Relaxed surfaces of Rb3SrIO6 (R-3c)

Miller indices refer to the conventional cell with roughly a = 10.8 Å, c = 12.4 Å. A slab's termination, or an adsorbate's site, needn't be the most stable one. Unless it was free, the lattice is the bulk crystal's, which may come from another functional.

A (11-20) slab (4 I, 24 O, 12 Rb and 4 Sr atoms), relaxed in r2SCAN:
44
Lattice="7.4966 0 0 -0.6314 10.357 0 0 0 25.1474" pbc="T T F"
Rb 0.827 0.85 8.117
Rb 2.605 4.328 8.117
O 0.22 6.14 8.32
O 2.582 9.395 8.32
Rb 5.149 7.768 8.387
O 3.297 1.68 9.03
O 0.135 3.499 9.03
O 5.558 0.169 9.196
O 5.371 5.01 9.196
I 3.763 0.006 9.84
Sr 5.465 2.589 9.79
I 7.166 5.172 9.84
Sr 1.401 7.768 9.786
O 1.46 5.349 10.524
O 1.341 10.186 10.524
O 6.744 6.833 10.698
O 3.554 8.703 10.698
O 4.299 0.996 11.384
O 6.63 4.183 11.384
Rb 1.716 2.589 11.536
Rb 4.177 5.942 11.824
Rb 6.121 9.594 11.824
Rb 0.428 5.942 13.324
Rb 2.373 9.594 13.324
Rb 5.465 2.589 13.611
O 0.551 0.996 13.764
O 2.882 4.183 13.764
O 2.996 6.833 14.449
O -0.195 8.703 14.449
O 5.208 5.349 14.624
O 5.089 10.186 14.624
I 0.015 0.006 15.307
I 3.418 5.172 15.307
Sr 1.716 2.589 15.357
Sr 5.149 7.768 15.362
O 1.81 0.169 15.951
O 1.622 5.01 15.951
O 7.046 1.68 16.117
O 3.883 3.499 16.117
O 3.968 6.14 16.827
Rb 1.401 7.768 16.761
O 6.33 9.395 16.827
Rb 4.576 0.85 17.031
Rb 6.354 4.328 17.031

A (11-23) slab (8 I, 48 O, 24 Rb and 8 Sr atoms), relaxed in r2SCAN with the first 31 atoms held:
88
Lattice="7.4966 0 0 0.3157 17.0401 0 0 0 28.5774" pbc="T T F"
O 7.709 15.048 11.841
I 3.117 2.008 12.061
O 6.338 6.008 12.282
O 4.896 2.589 12.431
O 7.3 8.489 12.404
O 3.645 0.241 12.553
Sr 1.401 13.106 12.884
Rb 0.106 3.606 13.362
Rb 5.149 14.607 13.362
O 3.551 11.992 13.521
Rb 2.38 9.22 13.571
O 1.148 6.475 13.671
I 6.865 7.163 13.706
O 5.086 7.852 13.741
Rb 3.854 5.107 13.841
O 2.682 2.335 13.891
Rb 6.128 10.721 14.049
Rb 1.401 16.76 14.049
Sr 4.833 1.221 14.528
O 2.589 14.086 14.858
O 6.431 5.838 15.008
O 1.337 11.737 14.98
O 7.393 8.319 15.13
I 3.117 12.319 15.35
O 6.338 16.319 15.571
O 6.984 1.76 15.693
O 4.896 12.9 15.72
O 3.645 10.552 15.842
Sr 1.085 6.377 16.173
Rb 4.833 7.877 16.651
Rb 7.602 13.917 16.651
Sr 5.843 14.868 7.947
O 2.888 10.338 8.153
Rb 7.555 10.37 8.44
O 1.626 8.09 8.556
O 7.372 4.165 8.917
O 6.672 12.94 8.86
O 6.838 2.794 8.99
I 3.251 8.77 9.02
O 5.071 9.249 9.03
O 7.73 15.352 9.132
Sr 1.593 2.748 9.437
O 3.839 7.019 9.392
Rb 5.018 4.433 10.08
O 3.605 1.627 10.266
Rb 4.107 11.931 10.251
O 5.448 14.743 10.276
O 1.475 13.259 10.382
I 7.234 13.95 10.384
Rb 2.721 15.96 10.421
Rb 6.208 0.617 10.734
Rb 1.258 6.283 10.675
O 3.015 9.221 10.79
Sr 5.292 8.002 11.176
O 2.576 3.748 11.545
O 6.665 12.654 11.615
O 1.358 1.414 11.667
Rb 2.025 2.603 16.735
O 3.236 5.304 16.837
I 6.548 0.444 16.995
O 4.771 1.131 17.028
O 1.141 16.795 17
Rb 3.794 15.467 17.057
O 2.689 12.63 17.193
Rb 1.13 9.952 17.251
Rb 5.755 4.079 17.354
Sr 4.828 11.535 17.775
O 2.217 7.395 18.14
O 0.967 5.025 18.209
O 6.417 16.149 18.318
O 7.058 1.594 18.458
I 2.798 5.602 18.691
O 4.519 6.241 19.043
O 5.977 9.623 19.018
O 3.225 3.805 19.1
O 7.005 12.25 19.121
Sr 1.109 16.631 19.442
Rb 4.347 1.303 19.66
Rb 7.188 7.131 19.761
O 3.021 15.618 19.889
Rb 2.191 12.803 20.01
O 4.693 11.627 20.237
O 0.808 10.176 20.273
I 6.542 10.865 20.295
Rb 0.79 3.531 20.384
O 2.167 5.944 20.42
Rb 3.244 8.589 20.43
Rb 5.314 14.533 20.373

A (12-32) slab (8 I, 48 O, 24 Rb and 8 Sr atoms), relaxed in r2SCAN:
88
Lattice="10.3762 0 0 -0.4562 13.1577 0 0 0 28.2098" pbc="T T F"
Sr 7.473 3.32 7.807
Rb 0.104 7.483 8.12
O 8.898 5.326 8.238
O 5.526 2.403 8.341
Rb 2.667 2.503 8.312
O 9.879 2.808 8.368
O 1.196 4.938 8.69
O 0.086 12.234 8.998
Rb 5.424 13.024 9.03
O 7.961 11.56 9.398
I 9.948 4.323 9.468
O 0.895 9.895 9.7
I 9.582 10.781 9.736
O 8.79 9.119 9.785
Rb 3.819 8.863 10.194
O 8.301 3.764 10.261
Rb 7.297 6.59 10.256
Rb 9.248 1.066 10.602
O 10.048 5.861 10.649
O 0.61 3.373 10.784
O 4.506 6.079 10.763
Sr 1.824 12.056 10.824
Sr 2.112 5.346 10.933
O 3.808 0.763 11.111
Rb 5.525 3.164 11.067
O 4.155 11.396 11.35
O 9.771 11.257 11.501
O 6.411 0.258 11.728
Rb 6.863 10.54 11.94
Rb 0.083 8.292 12.246
O 5.465 8.08 12.304
O 2.83 7.34 12.372
I 4.266 12.963 12.475
I 4.507 6.44 12.624
O 3.547 4.836 12.938
O 6.182 5.563 12.851
Rb 9.017 4.374 13.016
Rb 2.037 2.235 13.128
O 2.566 12.463 13.189
O 4.813 1.348 13.577
O 9.67 1.442 13.732
O 5.192 12.002 13.835
Rb 3.47 9.674 13.94
Sr 7.247 0.833 13.979
Sr 6.949 7.482 14.231
Rb -0.107 11.799 14.27
O 8.548 9.471 14.375
O 4.526 6.873 14.478
O 9.382 6.967 14.633
O 0.797 9.01 15.021
Rb 1.783 6.08 15.082
Rb 5.179 3.941 15.193
O 0.273 3.479 15.272
O 8.013 2.752 15.358
I 9.689 1.875 15.586
I 9.474 8.509 15.734
O 0.989 0.976 15.838
O 8.731 0.235 15.906
Rb 3.737 0.023 15.964
Rb 6.876 10.933 16.27
O 7.784 8.057 16.482
O 3.969 10.216 16.709
O 9.585 10.077 16.86
Rb 8.671 5.152 17.142
O 0.012 7.552 17.099
Sr 1.707 2.969 17.277
O 9.69 2.237 17.447
O 3.21 4.942 17.425
Sr 1.539 9.417 17.386
O 4.148 2.454 17.56
Rb 4.948 7.25 17.607
O 5.894 4.551 17.949
Rb 6.898 1.725 17.953
Rb 9.921 12.609 18.016
O 4.949 12.353 18.425
I 4.158 10.692 18.474
O 2.468 11.578 18.51
I 4.248 3.992 18.742
O 5.779 9.912 18.812
Rb 8.316 8.449 19.18
O 3.277 9.238 19.212
O 2.624 3.377 19.52
O 4.317 5.507 19.842
Rb 1.152 5.812 19.898
O 8.669 5.912 19.869
O 5.298 2.989 19.972
Rb 3.715 0.832 20.09
Sr 6.723 4.995 20.403

A (10-14) slab (8 I, 48 O, 24 Rb and 8 Sr atoms), relaxed in r2SCAN with the first 34 atoms held:
88
Lattice="10.8228 0 0 0 13.1656 0 0 0 27.3316" pbc="T T F"
Rb 1.918 5.126 11.766
O 6.945 5.453 11.775
Rb 8.905 11.709 11.766
O 3.878 12.036 11.775
O 4.544 6.549 12.139
O 6.278 13.132 12.139
Sr 0 1.696 12.811
Rb 3.836 1.696 12.811
I 5.411 4.988 12.811
Sr 0 8.279 12.811
Rb 6.987 8.279 12.811
I 5.411 11.571 12.811
O 6.278 3.427 13.484
O 4.544 10.009 13.484
O 3.878 4.522 13.847
O 6.945 11.105 13.847
Rb 8.905 4.85 13.857
Rb 1.918 11.433 13.857
O 6.078 5.948 14.32
O 0.666 6.342 14.252
O 4.745 12.531 14.32
O 10.156 12.924 14.252
Rb 7.329 0.857 14.715
O 1.534 1.184 14.724
Rb 3.493 7.44 14.715
O 9.289 7.767 14.724
O 9.956 2.28 15.087
O 0.867 8.863 15.087
I 0 0.719 15.76
Rb 1.575 4.01 15.76
Sr 5.411 4.01 15.76
I 0 7.302 15.76
Sr 5.411 10.593 15.76
Rb 9.247 10.593 15.76
O 5.216 0.656 7.927
Rb 8.963 0.735 7.922
O 5.606 7.238 7.927
Rb 1.86 7.318 7.922
O 0.678 1.69 8.5
O 10.145 8.272 8.5
Rb 3.247 2.639 8.637
Rb 7.576 9.222 8.637
O 5.966 1.372 8.894
O 4.857 7.955 8.894
O 9.323 3.218 9.033
O 1.5 9.801 9.033
O 1.007 4.242 9.365
O 9.816 10.825 9.365
Rb 9.518 5.9 9.798
Rb 1.304 12.483 9.798
I 0.057 2.728 9.91
Sr 5.464 5.886 9.865
I 10.766 9.31 9.91
Sr 5.359 12.468 9.865
O 9.944 1.149 10.638
O 0.879 7.732 10.638
Rb 7.398 2.543 10.937
Rb 3.424 9.126 10.937
O 1.583 2.161 11.013
O 9.239 8.744 11.013
O 4.746 4.024 11.329
O 6.077 10.607 11.329
O 10.252 3.669 11.541
O 0.571 10.252 11.541
O 9.946 5.764 16.564
O 0.877 12.347 16.564
Rb 3.509 0.571 16.771
Rb 7.314 7.154 16.771
O 9.338 0.267 16.933
O 1.485 6.85 16.933
O 0.669 1.725 17.273
O 6.212 2.067 17.304
O 10.154 8.307 17.273
O 4.611 8.65 17.304
Rb 8.876 3.247 17.397
Rb 1.947 9.83 17.397
O 3.865 3.547 17.768
O 6.958 10.13 17.768
O 6.321 4.636 17.937
O 4.502 11.219 17.937
I 5.38 3.011 18.713
Sr 10.652 6.581 18.683
I 5.443 9.594 18.713
Sr 0.171 13.164 18.683
Rb 4.134 6.281 18.753
Rb 6.689 12.863 18.753
O 4.626 1.43 19.347
O 6.197 8.012 19.347

A (01-12) slab (4 I, 24 O, 12 Rb and 4 Sr atoms), relaxed in r2SCAN with the first 18 atoms held:
44
Lattice="7.4966 0 0 0 10.8228 0 0 0 26.257" pbc="T T F"
Sr 1.085 0 11.545
Rb 4.833 1.575 11.545
Rb 1.085 3.836 11.545
Sr 4.833 5.411 11.545
O 6.984 6.278 12.491
O 3.236 9.956 12.491
O 2.274 1.534 13.128
O 6.022 3.878 13.128
Rb 2.064 7.329 13.38
Rb 5.813 8.905 13.38
O 4.77 6.078 13.958
O 1.022 10.156 13.958
I 2.801 0 14.134
I 6.549 5.411 14.134
O 4.581 0.666 14.31
O 0.832 4.745 14.31
Rb 7.286 1.918 14.888
Rb 3.538 3.493 14.888
O 2.533 6.887 7.942
Rb 6.269 3.735 8.243
Rb 2.622 1.867 8.269
O 5.148 0.802 8.666
O 1.409 4.535 8.741
I 6.898 0.104 8.901
I 3.07 5.439 8.957
O 4.92 6.127 9.139
O 1.256 10.257 9.181
Rb 0.125 7.266 9.395
Rb 3.747 8.942 9.35
O 7.434 1.634 9.836
O 3.782 3.822 9.914
O 6.39 9.914 10.381
O 2.617 6.21 10.598
O 7.098 6.919 15.163
O 3.347 9.328 15.168
O 2.313 0.88 15.733
O 6.092 4.505 15.729
Rb 0.867 9.055 16.559
Rb 4.614 7.048 16.661
Sr 4.382 0.174 16.795
Sr 0.678 5.252 16.797
O 2.778 5.327 17.143
O 6.567 10.719 17.591
O 5.911 9.453 17.677

A (22-43) slab (10 I, 60 O, 30 Rb and 10 Sr atoms), relaxed in r2SCAN with the first 44 atoms held:
110
Lattice="10.3762 0 0 4.7319 17.8757 0 0 0 27.0738" pbc="T T F"
I 3.819 14.311 11.559
Sr 6.528 8.614 12.125
O 12.529 13.664 12.225
O 4.115 7.973 12.328
Rb 3.112 10.812 12.312
O 8.94 8.044 12.48
O 7.569 3.843 12.632
O 10.207 4.555 12.584
Rb 4.755 4.985 12.598
O 8.036 10.543 12.648
Rb 11.488 16.525 12.598
I 9.236 2.916 12.692
O 4.791 13.165 12.735
Rb 3.34 0.847 12.785
O 8.264 1.277 12.8
O 0.526 1.989 12.751
Rb 11.716 7.183 12.785
O 14.263 15.665 12.903
Rb 9.715 12.897 13.072
O 8.712 15.735 13.055
O 10.674 10.045 13.158
Sr 6.299 15.094 13.258
I 9.008 9.397 13.824
Sr 1.339 3.699 14.391
O 7.341 8.749 14.49
O 9.303 3.059 14.593
Rb 8.3 5.897 14.577
O 3.752 3.129 14.746
O 9.751 17.516 14.849
Rb 9.943 0.071 14.864
O 2.848 5.629 14.914
Rb 6.299 11.611 14.864
O 7.113 16.805 14.897
Rb 6.528 2.269 15.05
O 9.979 8.25 15
Rb 13.26 13.808 15.05
O 10.446 14.95 15.017
I 8.779 15.877 14.957
O 7.808 14.239 15.065
O 9.075 10.75 15.168
Rb 4.527 7.982 15.337
O 3.524 10.82 15.32
O 5.486 5.13 15.423
Sr 11.488 10.18 15.523
Rb 11.027 17.297 7.557
O 10.037 14.288 7.994
Rb 7.223 8.352 8.145
O 8.632 17.857 8.095
O 9.612 6.576 8.198
O 7.538 13.514 8.166
Rb 5.274 14.928 8.232
O 3.161 2.612 8.35
O 8.363 11.058 8.328
O 10.857 11.879 8.336
Rb 3.293 10.68 8.444
O 3.993 7.811 8.495
I 9.16 12.703 8.452
O 5.777 1.924 8.599
Rb 4.887 4.655 8.575
Sr 11.902 7.079 8.665
O 9.708 7.705 9.135
I 4.078 1.347 9.332
Sr 11.729 13.746 9.798
Rb 8.238 15.919 10.022
O 2.532 0.749 10.234
O 3.722 12.974 10.178
O 2.391 8.81 10.34
O 5.03 9.522 10.344
O 9.287 12.948 10.274
Rb 1.559 3.449 10.372
O 3.055 6.248 10.448
O 5.722 6.942 10.433
I 4.054 7.862 10.392
Rb 10.084 9.908 10.446
O 13.304 15.493 10.365
O 5.202 0.157 10.478
Rb 6.451 12.003 10.543
Rb 8.514 5.693 10.624
O 4.38 2.698 10.749
Rb 10.289 0.078 10.8
O 9.187 2.779 10.807
Sr 6.747 2.051 10.857
O 5.51 14.909 10.907
I 3.823 4.474 16.093
O 2.122 3.859 16.746
Rb 9.574 13.032 16.803
Sr 11.123 16.771 16.827
Rb 3.019 1.09 16.909
O 8.821 15.956 16.863
Rb 8.115 8.36 17.136
O 12.304 11.98 17.105
O 13.746 16.053 17.064
O 4.782 3.277 17.21
I 3.531 10.947 17.228
O 4.635 12.574 17.227
Rb 6.124 15.434 17.195
Rb 11.678 6.619 17.338
O 2.57 9.364 17.313
O 5.236 10.029 17.347
O 8.039 0.774 17.351
Rb 9.764 3.261 17.438
O 3.923 5.824 17.411
O 8.412 5.75 17.524
O 0.317 0.196 17.683
Sr 6.269 5.101 17.861
I 13.755 17.436 18.358
Sr 5.815 11.457 19.024
Rb 12.933 13.884 19.026
O 12.119 16.564 19.023
O 3.578 11.157 19.133

A (01-12) slab (4 I, 24 O, 12 Rb and 4 Sr atoms), relaxed in r2SCAN with the first 16 atoms held:
44
Lattice="7.4966 0 0 0 10.8228 0 0 0 26.257" pbc="T T F"
Rb 0.421 1.918 11.293
Rb 4.17 3.493 11.293
O 0.212 6.945 11.545
O 3.96 9.289 11.545
O 2.998 0.867 12.183
O 6.746 4.544 12.183
Sr 5.149 0 13.128
Sr 1.401 5.411 13.128
Rb 5.149 6.987 13.128
Rb 1.401 9.247 13.128
O 7.3 0.867 14.074
O 3.551 4.544 14.074
O 2.589 6.945 14.712
O 6.338 9.289 14.712
Rb 2.38 1.918 14.964
Rb 6.128 3.493 14.964
Sr 1.719 10.617 8.167
Rb 1.714 3.967 8.291
O 3.747 9.863 8.89
O 0.304 6.291 8.954
O 2.746 1.436 9.458
O 6.811 3.836 9.563
Rb 6.301 8.651 9.819
Rb 2.808 7.194 9.998
O 5.429 6.065 10.367
O 1.613 10.098 10.394
I 7.175 5.4 10.495
O 5.157 0.651 10.627
I 3.427 10.807 10.555
O 1.539 4.738 10.814
O 5.01 0.674 15.442
O 1.392 4.76 15.63
I 3.122 5.428 15.702
I 6.871 0.012 15.762
O 4.937 6.136 15.863
O 1.12 10.169 15.89
Rb 3.742 9.04 16.259
Rb 0.249 7.583 16.438
O 7.235 1.575 16.694
O 3.804 3.976 16.799
O 6.245 9.943 17.303
O 2.802 6.371 17.367
Rb 4.835 1.444 17.966
Sr 4.83 5.617 18.089

A (21-34) slab (10 I, 60 O, 30 Rb and 10 Sr atoms), relaxed in r2SCAN with the first 42 atoms held:
110
Lattice="7.4966 0 0 0.6314 23.9958 0 0 0 27.4916" pbc="T T F"
Rb 5.465 10.066 11.646
O 6.969 18.576 11.732
Rb 6.444 6.123 11.793
O 6.746 1.155 12.074
O 7.931 21.017 12.193
O 0.212 3.596 12.535
Rb 0.737 16.049 12.473
Rb 1.716 12.105 12.621
O 3.314 14.717 12.822
O 1.653 7.002 12.855
O 2.905 9.345 13.056
Rb 4.485 17.47 13.153
O 1.779 18.848 13.172
Sr 1.401 1.529 13.301
I 3.433 7.528 13.301
Sr 5.465 13.527 13.301
I 7.497 19.526 13.301
O 5.717 20.203 13.43
Rb 3.011 21.581 13.449
O 3.96 5.71 13.547
O 5.212 8.053 13.748
O 3.551 0.338 13.78
Rb 5.149 2.95 13.981
O 6.653 11.46 14.068
Rb 6.76 23.002 14.129
O 7.062 18.034 14.41
O 7.615 13.901 14.529
Rb 0.421 8.932 14.809
O 8.024 20.475 14.87
Rb 1.401 4.989 14.957
O 2.998 7.6 15.158
O 1.969 23.882 15.191
O 2.589 2.229 15.392
Rb 4.17 10.354 15.489
O 1.464 11.732 15.508
I 3.117 0.411 15.637
Sr 5.149 6.41 15.637
I 7.181 12.409 15.637
Sr 1.716 18.408 15.637
O 5.401 13.086 15.766
Rb 2.696 14.465 15.785
O 4.276 22.59 15.882
Rb 1.967 2.676 8.157
O 2.396 21.067 8.154
O 3.734 4.752 8.341
O 3.503 23.452 8.332
Sr 5.704 3.829 8.517
Rb 4.116 7.42 8.474
O 1.864 9.121 8.598
I 7.499 9.774 8.642
Sr 2.296 15.755 8.557
O 5.783 10.624 8.734
Rb 3.274 11.603 8.768
I 3.936 21.755 8.841
O 5.731 22.243 9
O 4.249 14.66 9.079
O 4.567 19.946 9.066
O 6.716 1.743 9.371
Rb 6.672 13.198 9.505
Rb 5.666 17.435 9.523
Rb 0.894 23.296 9.631
O 6.957 8.325 9.654
O 0.22 4.147 9.895
O 0.581 10.839 10.091
O 1.981 14.211 10.37
Rb 2.032 19.339 10.416
O 3.201 16.511 10.642
O 3.548 21.883 10.646
Rb 4.18 0.756 10.758
O 1.493 1.939 10.846
I 7.215 2.658 10.966
O 5.449 3.351 11.016
Sr 1.694 8.558 10.984
I 3.761 14.676 10.963
Sr 5.853 20.797 11.023
Rb 2.804 4.687 11.079
O 4.274 12.871 11.154
O 3.858 7.493 11.425
O 5.521 15.231 11.4
O 3.979 17.225 15.966
O 4.905 0.905 16.096
Rb 5.389 19.98 16.205
O 6.337 4.419 16.349
O 6.742 10.925 16.733
O 7.268 6.886 16.776
Rb 6.654 15.815 16.803
O 7.719 13.34 17.193
Rb 0.234 2.084 17.293
Rb 1.756 21.965 17.289
O 2.676 0.463 17.485
O 1.811 16.719 17.51
O 1.127 4.738 17.737
I 3.601 17.244 17.775
O 2.919 18.994 17.813
Rb 3.767 3.443 17.938
I 6.871 5.377 17.988
O 5.038 6.071 18.018
Sr 1.439 11.222 17.966
O 6.666 21.343 17.981
Sr 5.469 23.362 18.02
Rb 2.345 7.16 18.228
O 3.466 10.457 18.285
O 4.023 15.53 18.251
O 5.199 17.86 18.426
Rb 5.05 12.657 18.503
Rb 5.673 8.647 18.789
O 6.364 3.906 18.972
O 7.175 22.097 19.154
O 7.349 6.481 19.392
Rb 7.17 19.413 19.673

A (22-43) slab (10 I, 60 O, 30 Rb and 10 Sr atoms), relaxed in r2SCAN with the first 44 atoms held:
110
Lattice="10.3762 0 0 4.7319 17.8757 0 0 0 27.1229" pbc="T T F"
I 4.276 1.35 11.456
Sr 11.716 13.528 12.022
O 2.609 0.702 12.122
O 9.303 12.888 12.225
Rb 8.3 15.726 12.209
O 3.752 12.958 12.377
Rb 1.568 3.564 12.495
O 2.381 8.758 12.529
O 5.019 9.47 12.48
Rb 9.943 9.9 12.495
O 13.224 15.458 12.545
O 5.247 0.203 12.632
O 5.714 6.903 12.648
I 4.048 7.831 12.588
Rb 8.528 5.762 12.682
O 3.076 6.192 12.697
Rb 6.528 12.097 12.682
O 4.343 2.703 12.8
O 9.168 2.773 12.952
Rb 14.903 17.811 12.968
O 5.486 14.959 13.055
Sr 6.756 2.133 13.155
I 3.819 14.311 13.721
Sr 6.528 8.614 14.287
O 12.529 13.664 14.387
O 4.115 7.973 14.49
Rb 3.112 10.812 14.474
O 8.94 8.044 14.642
O 10.207 4.555 14.746
O 7.569 3.843 14.794
Rb 4.755 4.985 14.761
O 8.036 10.543 14.81
Rb 11.488 16.525 14.761
Rb 3.34 0.847 14.947
O 0.526 1.989 14.914
I 9.236 2.916 14.854
Rb 11.716 7.183 14.947
O 4.791 13.165 14.897
O 8.264 1.277 14.962
O 14.263 15.665 15.065
Rb 9.715 12.897 15.234
O 8.712 15.735 15.217
O 10.674 10.045 15.32
Sr 6.299 15.094 15.42
Rb 1.341 3.917 8.031
O 10.608 1.512 8.136
Rb 5.557 1.661 8.132
Rb 12.261 13.521 8.096
O 7.959 0.673 8.168
O 8.399 7.577 8.183
O 5.769 16.721 8.243
I 14.347 17.614 8.217
O 13.456 15.947 8.326
O 10.901 6.777 8.373
Rb 10.058 9.885 8.411
Sr 6.759 12.261 8.443
O 9.256 12.753 8.374
Rb 8.523 15.695 8.361
O 4.923 10.87 8.555
O 4.423 12.267 8.627
I 9.316 6.487 9.311
O 7.826 5.476 9.66
Sr 1.766 0.577 9.772
Rb 6.426 8.744 9.985
O 4.228 0.014 10.081
Rb 8.706 2.671 10.055
O 14.477 17.772 10.092
O 3.337 2.52 10.239
O 10.333 5.16 10.243
O 7.611 13.766 10.213
O 10.248 14.428 10.233
O 8.234 11.193 10.264
O 10.906 11.83 10.329
I 9.254 12.798 10.292
Rb 4.816 14.806 10.307
Rb 11.746 16.932 10.499
O 3.975 7.666 10.685
O 9.536 7.703 10.67
Rb 3.294 10.768 10.663
O 5.952 2.007 10.788
Rb 5.091 4.884 10.801
Sr 12.041 7.029 10.833
I 9.005 9.392 16.001
O 7.313 8.757 16.627
O 9.257 3.039 16.741
O 3.895 3.1 16.822
Sr 1.222 3.693 16.754
Rb 8.227 5.942 16.888
Rb 14.692 17.795 16.941
O 7.111 16.855 16.979
Rb 6.607 2.213 17.143
O 9.987 8.22 17.111
O 7.749 14.23 17.147
I 8.736 15.834 17.136
O 9.78 17.471 17.112
O 2.846 5.629 17.227
Rb 13.252 13.793 17.151
O 10.391 14.897 17.193
O 9.094 10.742 17.302
Rb 6.498 11.664 17.295
Rb 4.64 8.077 17.424
O 3.259 10.541 17.36
O 5.525 5.165 17.487
Sr 11.445 10.099 17.74
I 3.901 4.411 18.174
O 13.263 16.271 18.516
O 2.315 3.491 18.87
Rb 2.902 0.701 19.044
O 8.72 15.99 19.012
Sr 11.144 16.315 18.98

A (12-35) slab (12 I, 72 O, 36 Rb and 12 Sr atoms), relaxed in r2SCAN with the first 50 atoms held:
132
Lattice="7.4966 0 0 0.3157 27.5481 0 0 0 27.9709" pbc="T T F"
Sr 1.401 3.855 11.808
O 7.615 26.762 11.883
O 1.653 19.665 12.019
Rb 5.149 5.402 12.104
O 2.998 10.199 12.06
O 6.653 24.284 12.058
I 3.433 20.286 12.317
Rb 1.401 7.622 12.529
O 3.551 2.825 12.574
O 0.212 16.289 12.576
O 5.212 20.908 12.615
Sr 5.149 9.17 12.826
O 6.746 13.811 12.751
Rb 2.38 0.079 12.954
O 3.96 18.591 13.016
Rb 6.128 1.626 13.251
I 7.181 25.601 13.334
O 5.401 26.289 13.287
Rb 0.421 22.028 13.418
O 1.464 24.914 13.382
O 2.589 5.063 13.652
Rb 4.17 23.576 13.714
Sr 1.401 14.485 13.843
O 7.3 9.844 13.917
O 1.337 2.746 14.053
O 6.338 7.366 14.093
Rb 5.149 16.032 14.139
O 2.998 20.829 14.094
I 3.117 3.368 14.351
O 4.896 3.99 14.649
O 3.551 13.455 14.609
Rb 1.401 18.252 14.564
O 7.709 26.918 14.61
O 6.746 24.441 14.785
Sr 5.149 19.8 14.86
Rb 2.38 10.708 14.989
O 3.645 1.673 15.051
O 5.086 9.371 15.321
Rb 6.128 12.256 15.285
O 1.148 7.995 15.416
I 6.865 8.683 15.369
Rb 0.106 5.11 15.452
Rb 3.854 6.657 15.748
O 2.589 15.693 15.686
Sr 1.401 25.114 15.877
O 7.3 20.473 15.952
O 2.682 3.911 16.129
O 1.337 13.376 16.088
O 6.338 17.996 16.127
Rb 5.149 26.662 16.173
Rb 7.231 0.513 7.305
O 4.136 14.237 7.741
O 6.67 3.154 7.945
Rb 5.106 11.696 8.071
O 1.624 26.133 8.403
I 3.445 26.59 8.459
O 5.314 27.341 8.483
O 3.976 9.051 8.58
Rb 1.754 13.537 8.581
Sr 5.615 15.505 8.681
Rb 2.887 6.532 8.822
O 7.687 22.094 9.006
O 5.54 5.194 9.116
O 7.104 20.817 9.075
O 4.059 24.954 9.1
O 1.401 3.759 9.225
Rb 4.066 2.416 9.276
I 7.084 4.222 9.348
Rb 6.525 8.072 9.278
O 2.873 11.296 9.629
Sr 1.878 20.613 9.676
O 0.226 16.139 9.874
O 1.684 8.895 10.049
O 6.688 13.691 9.988
Rb 5.284 22.538 10.144
O 3.303 27.371 10.148
I 3.398 9.623 10.257
O 0.224 5.646 10.438
Rb 1.569 24.391 10.512
O 5.208 10.276 10.608
O 3.909 19.692 10.576
Sr 5.653 26.257 10.621
O 6.643 3.167 10.785
O 4.003 7.915 11.042
Rb 2.736 16.91 11.054
O 5.438 15.697 11.184
Rb 6.471 18.58 11.203
Rb 0.429 11.326 11.306
I 7.207 14.97 11.291
O 1.482 14.268 11.372
Rb 4.187 12.924 11.594
O 2.883 21.945 11.573
I 3.11 13.996 16.386
Rb 1.066 1.319 16.489
O 7.367 9.997 16.634
O 4.862 14.614 16.742
O 3.624 24.173 16.692
O 6.439 7.513 16.849
Sr 4.804 2.947 16.866
O 3.636 12.309 17.085
Rb 2.391 21.291 17.17
O 5.081 20.014 17.348
I 6.826 19.304 17.386
O 1.133 18.598 17.545
Rb 7.465 15.498 17.587
Rb 3.895 17.173 17.662
Rb 6.131 22.782 17.802
O 2.465 26.389 17.826
Sr 1.313 8.302 17.964
Rb 4.776 9.803 18.008
O 6.981 3.598 18.145
O 2.636 14.574 18.148
O 1.316 24.076 18.18
O 5.885 1.021 18.296
O 2.978 6.734 18.401
I 3.146 24.642 18.416
Rb 0.969 12.044 18.633
O 7.414 20.557 18.716
O 6.381 18.127 18.838
O 4.741 25.502 18.917
Rb 2.122 4.347 18.977
Rb 5.394 6.236 19.091
Sr 4.519 13.359 19.101
O 2.386 9.979 19.198
O 3.595 23.074 19.245
O 4.64 3.113 19.332
Rb 7.406 26.234 19.429
O 0.711 1.585 19.52
I 6.478 2.371 19.452
O 6.64 13.669 19.562
Rb 3.252 0.555 19.753
Sr 0.799 18.773 19.882
